Relaxed structures from a DFT study of these cases:
- V (Im-3m)
- pseudomorphic V on monolayer h-BN

They can include metastable forms and reference structures, such as a clean host or a free molecule. Learned potentials proposed many of the starting structures, and made any amorphous part.

Whole layers (BNV), relaxed in r2SCAN+rVV10:
3
Lattice="2.4995 0 0 1.2497 2.1646 0 0 0 22" pbc="T T F"
N 1.424 0.621 1.235
B 1.424 2.064 1.239
V 2.151 1.644 5.086

Whole layers (BNV), relaxed in r2SCAN+rVV10:
3
Lattice="2.4995 0 0 1.2497 2.1646 0 0 0 22" pbc="T T F"
N 1.458 0.842 1.878
B 0.208 0.12 2.012
V 1.458 0.842 3.97

Whole layers (BNV), relaxed in PBEsol:
3
Lattice="2.5037 0 0 1.2518 2.1683 0 0 0 22.037" pbc="T T F"
N 1.251 0.723 1.936
B 2.503 0 2.077
V 1.253 0.722 4.001

Whole layers (BNV), relaxed in rev-vdW-DF2:
3
Lattice="2.5093 0 0 1.2547 2.1731 0 0 0 22.0862" pbc="T T F"
N 1.255 0.724 1.936
B 0 0 2.066
V 1.254 0.725 4.029

Whole layers (BNV2), relaxed in r2SCAN+rVV10:
4
Lattice="2.4995 0 0 1.2497 2.1646 0 0 0 22" pbc="T T F"
N 1.415 0.627 1.881
B 1.413 2.072 2.016
V 1.429 0.618 4.013
V 1.991 1.733 6.288

Whole layers (BNV2), relaxed in r2SCAN+rVV10:
4
Lattice="2.4995 0 0 1.2497 2.1646 0 0 0 22" pbc="T T F"
N 1.241 0.717 1.911
B 3.743 2.162 2.045
V 1.227 0.709 4.043
V 3.161 1.824 6.319

Whole layers (BNV2), relaxed in r2SCAN+rVV10:
4
Lattice="2.4995 0 0 1.2497 2.1646 0 0 0 22" pbc="T T F"
N 1.568 0.538 1.262
B 1.568 1.981 1.267
V 2.318 1.548 5.06
V 1.695 0.464 7.238

Whole layers (BNV2), relaxed in r2SCAN+rVV10:
4
Lattice="2.4995 0 0 1.2497 2.1646 0 0 0 22" pbc="T T F"
B 0.381 0.498 1.465
N 1.631 1.219 1.455
V 1.633 1.226 4.865
V 1.006 0.145 7.041

Whole layers (BNV2), relaxed in r2SCAN+rVV10:
4
Lattice="2.4995 0 0 1.2497 2.1646 0 0 0 22" pbc="T T F"
N 1.161 0.043 1.472
B 1.161 1.486 1.482
V 1.164 0.057 4.908
V 3.04 1.141 7.083

Whole layers (BNV2), relaxed in PBEsol:
4
Lattice="2.5037 0 0 1.2518 2.1683 0 0 0 22.037" pbc="T T F"
N 1.418 0.627 1.902
B 1.416 2.074 2.043
V 1.433 0.618 4.008
V 1.992 1.74 6.268

Whole layers (BNV2), relaxed in rev-vdW-DF2:
4
Lattice="2.5093 0 0 1.2547 2.1731 0 0 0 22.0862" pbc="T T F"
N 1.421 0.628 1.893
B 1.419 2.078 2.023
V 1.438 0.619 4.029
V 1.995 1.745 6.308

Whole layers (BNV3), relaxed in r2SCAN+rVV10:
5
Lattice="2.4995 0 0 1.2497 2.1646 0 0 0 22" pbc="T T F"
N 1.44 0.611 1.861
B 1.438 2.056 1.997
V 1.448 0.608 3.992
V 1.958 1.756 6.338
V 2.581 0.671 8.597

Whole layers (BNV3), relaxed in r2SCAN+rVV10:
5
Lattice="2.4995 0 0 1.2497 2.1646 0 0 0 22" pbc="T T F"
N 1.448 0.607 1.87
B 1.444 2.052 2.006
V 1.455 0.603 3.998
V 1.954 1.757 6.334
V 1.314 0.683 8.577

Whole layers (BNV3), relaxed in r2SCAN+rVV10:
5
Lattice="2.4995 0 0 1.2497 2.1646 0 0 0 22" pbc="T T F"
B 0.385 0.649 1.313
N 1.634 1.37 1.305
V 1.63 1.366 4.894
V 1.004 0.284 7.143
V 2.254 0.284 9.393

Whole layers (BNV3), relaxed in r2SCAN+rVV10:
5
Lattice="2.4995 0 0 1.2497 2.1646 0 0 0 22" pbc="T T F"
B 1.272 1.285 1.378
N 2.522 2.007 1.37
V 2.517 2.01 4.957
V 1.891 0.929 7.205
V 1.267 2.011 9.455

Whole layers (BNV3, net moment 1.1 μB), relaxed in r2SCAN+rVV10:
5
Lattice="2.4995 0 0 1.2497 2.1646 0 0 0 22" pbc="T T F"
B 1.272 1.284 1.402
N 2.522 2.005 1.394
V 2.517 2.011 4.952
V 1.892 0.93 7.19
V 2.516 2.012 9.427

Whole layers (BNV3), relaxed in PBEsol:
5
Lattice="2.5037 0 0 1.2518 2.1683 0 0 0 22.037" pbc="T T F"
N 1.576 0.536 1.879
B 1.572 1.983 2.022
V 1.583 0.531 3.983
V 2.081 1.689 6.3
V 1.442 0.611 8.52

Whole layers (BNV3), relaxed in rev-vdW-DF2:
5
Lattice="2.5093 0 0 1.2547 2.1731 0 0 0 22.0862" pbc="T T F"
N 1.58 0.536 1.86
B 1.577 1.987 1.991
V 1.589 0.531 3.993
V 2.083 1.694 6.33
V 1.444 0.613 8.579
